Relaxed structures: I4/mmm Ca2ZnN2(001) on P42/mnm SnO2(100)

6 cells of Ca2ZnN2(001) on 5 of SnO2(100), with [2-10] along [012]; the film is strained by +0.6% and −0.6% in the plane and +0.0% along its normal. The learned potential PET-MAD placed the film on the substrate, for up to three pairs of terminations. DFT then relaxed up to 6 Å on each side of the interface, with the rest of the substrate held and the rest of the film rigid, and the same atoms of each slab alone.

The interface (48 Ca, 48 N, 80 O, 40 Sn and 24 Zn atoms), relaxed in r2SCAN+rVV10:
240
Lattice="-6.4097 4.7519 0 -3.2048 -9.5039 0 0 0 57.6" pbc="T T F"
O -3.206 -7.779 6.735
O -6.411 -3.027 6.735
O -3.206 -3.027 6.735
O -6.41 1.725 6.735
O -3.206 1.725 6.735
Sn -4.808 -7.183 7.769
Sn -8.013 -2.431 7.769
Sn -4.808 -2.431 7.769
Sn -1.603 -2.431 7.769
Sn -4.808 2.321 7.769
O -6.41 -6.079 8.629
O -3.205 -6.079 8.629
O -6.41 -1.327 8.629
O -3.205 -1.327 8.629
O -6.41 3.425 8.629
O -8.013 -3.779 9.286
O -4.809 -3.779 9.286
O -1.604 -3.779 9.286
O -4.809 0.973 9.286
O -1.604 0.973 9.286
Sn -3.206 -9.499 10.171
Sn -6.411 -4.747 10.171
Sn -3.206 -4.747 10.171
Sn -6.411 0.005 10.171
Sn -3.206 0.005 10.171
O -8.013 -5.681 11.079
O -4.809 -5.681 11.079
O -8.013 -0.93 11.079
O -4.809 -0.93 11.079
O -1.604 -0.93 11.079
O -3.205 -8.053 11.63
O -6.41 -3.301 11.63
O -3.205 -3.301 11.63
O -6.41 1.451 11.63
O -3.205 1.451 11.63
Sn -4.807 -7.128 12.543
Sn -8.012 -2.376 12.543
Sn -4.807 -2.376 12.543
Sn -1.602 -2.376 12.543
Sn -4.807 2.376 12.543
O -6.41 -6.204 13.467
O -3.205 -6.204 13.467
O -6.41 -1.452 13.467
O -3.205 -1.452 13.467
O -6.41 3.3 13.467
O -8.012 -3.828 13.996
O -4.807 -3.828 13.996
O -1.602 -3.828 13.996
O -4.807 0.923 13.996
O -1.602 0.924 13.996
Sn -6.41 -4.752 14.919
Sn -3.205 -4.752 14.919
Sn -6.41 0 14.919
Sn -3.205 0 14.919
Sn 0 0 14.919
O -8.012 -5.676 15.843
O -4.807 -5.676 15.843
O -8.012 -0.924 15.843
O -4.807 -0.923 15.843
O -1.602 -0.923 15.843
O -3.205 -8.052 16.372
O -6.41 -3.299 16.372
O -3.205 -3.3 16.372
O -6.41 1.452 16.372
O -3.205 1.452 16.372
Sn -4.807 -7.128 17.295
Sn -8.012 -2.376 17.295
Sn -4.807 -2.376 17.295
Sn -1.602 -2.376 17.295
Sn -4.807 2.376 17.295
O -6.41 -6.204 18.219
O -3.205 -6.204 18.219
O -6.41 -1.452 18.219
O -3.205 -1.452 18.219
O -6.41 3.3 18.219
O -8.012 -3.828 18.747
O -4.807 -3.828 18.747
O -1.602 -3.828 18.747
O -4.807 0.923 18.747
O -1.602 0.924 18.747
Sn -6.41 -4.752 19.671
Sn -3.205 -4.752 19.671
Sn -6.41 0 19.671
Sn -3.205 0 19.671
Sn 0 0 19.671
O -8.012 -5.671 20.628
O -4.811 -5.677 20.609
O -8.014 -0.92 20.596
O -4.804 -0.911 20.588
O -1.602 -0.904 20.621
O -3.212 -8.072 21.142
O -6.408 -3.298 21.11
O -3.171 -3.296 21.137
O -6.421 1.435 21.178
O -3.224 1.429 21.168
Sn -8.016 -2.389 22.013
Sn -4.794 -2.362 21.993
Sn -4.82 -7.155 22.051
Sn -1.594 -2.345 22.074
Sn -4.816 2.373 22.091
O -3.216 -6.188 22.942
O -6.409 -1.438 22.924
O -6.395 -6.199 23.031
O -3.216 -1.432 23.012
O -6.407 3.338 23.04
O -4.786 -3.769 23.44
O -7.991 -3.704 23.576
O -4.858 1.007 23.636
O -1.592 1.036 23.648
O -1.612 -3.675 23.68
Sn -3.202 -4.792 24.37
Sn -6.367 -4.703 24.387
Sn -6.461 -0.115 24.423
Sn -9.585 -4.758 24.51
Sn -3.234 -0.057 24.511
O -8.096 -0.893 25.42
O -7.884 -5.304 25.576
O -4.921 -0.719 25.576
O -4.753 -4.962 25.661
O -1.566 -0.579 25.685
Ca -2.26 -6.69 27.677
Ca -0.888 -1.98 27.721
Ca -7.265 -5.284 27.819
Ca -4.119 -3.739 27.791
Ca -5.48 -0.489 27.833
Ca -2.278 1.065 27.846
N -3.164 -9.18 28.242
N -1.606 -4.36 28.213
N -6.4 -2.86 28.209
N -4.762 1.869 28.215
N -4.752 -6.104 28.303
N -3.185 -1.286 28.287
Zn -3.161 -9.142 30.041
Zn -1.588 -4.371 30.017
Zn -6.407 -2.845 30.017
Zn -4.785 1.9 30.02
Zn -4.765 -6.05 30.088
Zn -3.182 -1.278 30.078
N -6.389 -2.827 31.849
N -3.179 -9.157 31.87
N -4.785 -5.994 31.908
N -1.579 -4.407 31.851
N -3.182 -1.245 31.9
N -4.785 1.924 31.851
Ca -2.375 -6.782 32.048
Ca -0.775 -2.032 32.047
Ca -5.589 -0.454 32.047
Ca -7.187 -5.205 32.05
Ca -3.987 -3.623 32.055
Ca -2.381 1.128 32.059
Ca -3.182 -9.163 34.245
Ca -4.784 -5.995 34.245
Ca -1.579 -4.411 34.245
Ca -6.386 -2.827 34.245
Ca -3.182 -1.243 34.245
Ca -4.784 1.925 34.245
N -2.38 -6.787 34.458
N -7.188 -5.203 34.458
N -3.983 -3.619 34.458
N -0.778 -2.035 34.458
N -5.585 -0.451 34.458
N -2.38 1.133 34.458
Zn -2.38 -6.787 36.285
Zn -7.188 -5.203 36.285
Zn -3.983 -3.619 36.285
Zn -0.778 -2.035 36.285
Zn -5.585 -0.451 36.285
Zn -2.38 1.133 36.285
N -2.38 -6.787 38.112
N -7.188 -5.203 38.112
N -3.983 -3.619 38.112
N -0.778 -2.035 38.112
N -5.585 -0.451 38.112
N -2.38 1.133 38.112
Ca -3.182 -9.163 38.324
Ca -4.784 -5.995 38.324
Ca -1.579 -4.411 38.324
Ca -6.386 -2.827 38.324
Ca -3.182 -1.243 38.324
Ca -4.784 1.925 38.324
Ca -2.38 -6.787 40.512
Ca -7.188 -5.203 40.512
Ca -3.983 -3.619 40.512
Ca -0.778 -2.035 40.512
Ca -5.585 -0.451 40.512
Ca -2.38 1.133 40.512
N -3.182 -9.163 40.724
N -4.784 -5.995 40.724
N -1.579 -4.411 40.724
N -6.386 -2.827 40.724
N -3.182 -1.243 40.724
N -4.784 1.925 40.724
Zn -3.182 -9.163 42.551
Zn -4.784 -5.995 42.551
Zn -1.579 -4.411 42.551
Zn -6.386 -2.827 42.551
Zn -3.182 -1.243 42.551
Zn -4.784 1.925 42.551
N -3.182 -9.163 44.378
N -4.784 -5.995 44.378
N -1.579 -4.411 44.378
N -6.386 -2.827 44.378
N -3.182 -1.243 44.378
N -4.784 1.925 44.378
Ca -2.38 -6.787 44.591
Ca -7.188 -5.203 44.591
Ca -3.983 -3.619 44.591
Ca -0.778 -2.035 44.591
Ca -5.585 -0.451 44.591
Ca -2.38 1.133 44.591
Ca -3.181 -9.164 46.757
Ca -4.783 -5.996 46.757
Ca -1.578 -4.412 46.757
Ca -6.385 -2.828 46.757
Ca -3.181 -1.244 46.757
Ca -4.783 1.924 46.757
N -2.38 -6.79 46.962
N -7.187 -5.206 46.962
N -3.982 -3.622 46.962
N -0.777 -2.038 46.962
N -5.585 -0.454 46.962
N -2.38 1.13 46.962
Zn -2.378 -6.786 48.781
Zn -7.185 -5.202 48.781
Zn -3.98 -3.618 48.781
Zn -0.775 -2.034 48.781
Zn -5.583 -0.451 48.781
Zn -2.378 1.133 48.781
N -2.379 -6.787 50.608
N -7.186 -5.203 50.608
N -3.982 -3.619 50.608
N -0.777 -2.035 50.608
N -5.584 -0.451 50.608
N -2.379 1.133 50.608
Ca -3.176 -9.164 50.849
Ca -4.779 -5.996 50.849
Ca -1.574 -4.412 50.849
Ca -6.381 -2.828 50.849
Ca -3.176 -1.244 50.849
Ca -4.779 1.924 50.849

The strained slab of I4/mmm Ca2ZnN2(001) alone (48 Ca, 48 N and 24 Zn atoms), relaxed in r2SCAN+rVV10:
120
Lattice="-6.4097 4.7519 0 -3.2048 -9.5039 0 0 0 36" pbc="T T F"
Ca -2.384 -6.762 6.585
Ca -7.191 -5.178 6.585
Ca -3.986 -3.594 6.585
Ca -0.781 -2.01 6.585
Ca -5.589 -0.427 6.585
Ca -2.384 1.157 6.585
N -3.187 -9.137 6.796
N -4.79 -5.969 6.796
N -1.585 -4.385 6.796
N -6.392 -2.801 6.796
N -3.187 -1.217 6.796
N -4.79 1.95 6.796
Zn -3.186 -9.139 8.621
Zn -4.789 -5.971 8.621
Zn -1.584 -4.387 8.621
Zn -6.391 -2.803 8.621
Zn -3.186 -1.219 8.621
Zn -4.789 1.949 8.621
N -3.186 -9.141 10.442
N -4.789 -5.973 10.442
N -1.584 -4.389 10.442
N -6.391 -2.805 10.442
N -3.186 -1.221 10.442
N -4.789 1.947 10.442
Ca -2.385 -6.764 10.657
Ca -7.192 -5.18 10.657
Ca -3.987 -3.596 10.657
Ca -0.783 -2.012 10.657
Ca -5.59 -0.428 10.657
Ca -2.385 1.155 10.657
Ca -3.187 -9.14 12.828
Ca -4.789 -5.972 12.828
Ca -1.584 -4.388 12.828
Ca -6.391 -2.804 12.828
Ca -3.187 -1.221 12.828
Ca -4.789 1.948 12.828
N -2.386 -6.764 13.04
N -7.193 -5.18 13.04
N -3.988 -3.596 13.04
N -0.783 -2.013 13.04
N -5.59 -0.428 13.04
N -2.386 1.155 13.04
Zn -2.386 -6.764 14.867
Zn -7.193 -5.18 14.867
Zn -3.988 -3.596 14.867
Zn -0.783 -2.013 14.867
Zn -5.59 -0.428 14.867
Zn -2.386 1.155 14.867
N -2.386 -6.764 16.694
N -7.193 -5.18 16.694
N -3.988 -3.596 16.694
N -0.783 -2.013 16.694
N -5.59 -0.428 16.694
N -2.386 1.155 16.694
Ca -3.187 -9.14 16.907
Ca -4.789 -5.972 16.907
Ca -1.584 -4.388 16.907
Ca -6.391 -2.804 16.907
Ca -3.187 -1.221 16.907
Ca -4.789 1.948 16.907
Ca -2.386 -6.764 19.095
Ca -7.193 -5.18 19.095
Ca -3.988 -3.596 19.095
Ca -0.783 -2.013 19.095
Ca -5.59 -0.428 19.095
Ca -2.386 1.155 19.095
N -3.187 -9.14 19.307
N -4.789 -5.972 19.307
N -1.584 -4.388 19.307
N -6.391 -2.804 19.307
N -3.187 -1.221 19.307
N -4.789 1.948 19.307
Zn -3.187 -9.14 21.134
Zn -4.789 -5.972 21.134
Zn -1.584 -4.388 21.134
Zn -6.391 -2.804 21.134
Zn -3.187 -1.221 21.134
Zn -4.789 1.948 21.134
N -3.187 -9.14 22.961
N -4.789 -5.972 22.961
N -1.584 -4.388 22.961
N -6.391 -2.804 22.961
N -3.187 -1.221 22.961
N -4.789 1.948 22.961
Ca -2.386 -6.764 23.173
Ca -7.193 -5.18 23.173
Ca -3.988 -3.596 23.173
Ca -0.783 -2.013 23.173
Ca -5.59 -0.428 23.173
Ca -2.386 1.155 23.173
Ca -3.186 -9.141 25.34
Ca -4.788 -5.973 25.34
Ca -1.583 -4.389 25.34
Ca -6.391 -2.805 25.34
Ca -3.186 -1.221 25.34
Ca -4.788 1.947 25.34
N -2.385 -6.767 25.544
N -7.192 -5.183 25.544
N -3.987 -3.599 25.544
N -0.782 -2.015 25.544
N -5.59 -0.431 25.544
N -2.385 1.153 25.544
Zn -2.383 -6.763 27.363
Zn -7.19 -5.179 27.363
Zn -3.985 -3.595 27.363
Zn -0.78 -2.011 27.363
Zn -5.588 -0.428 27.363
Zn -2.383 1.156 27.363
N -2.384 -6.764 29.19
N -7.192 -5.18 29.19
N -3.987 -3.596 29.19
N -0.782 -2.012 29.19
N -5.589 -0.428 29.19
N -2.384 1.156 29.19
Ca -3.181 -9.141 29.431
Ca -4.784 -5.973 29.431
Ca -1.579 -4.389 29.431
Ca -6.386 -2.805 29.431
Ca -3.181 -1.221 29.431
Ca -4.784 1.947 29.431
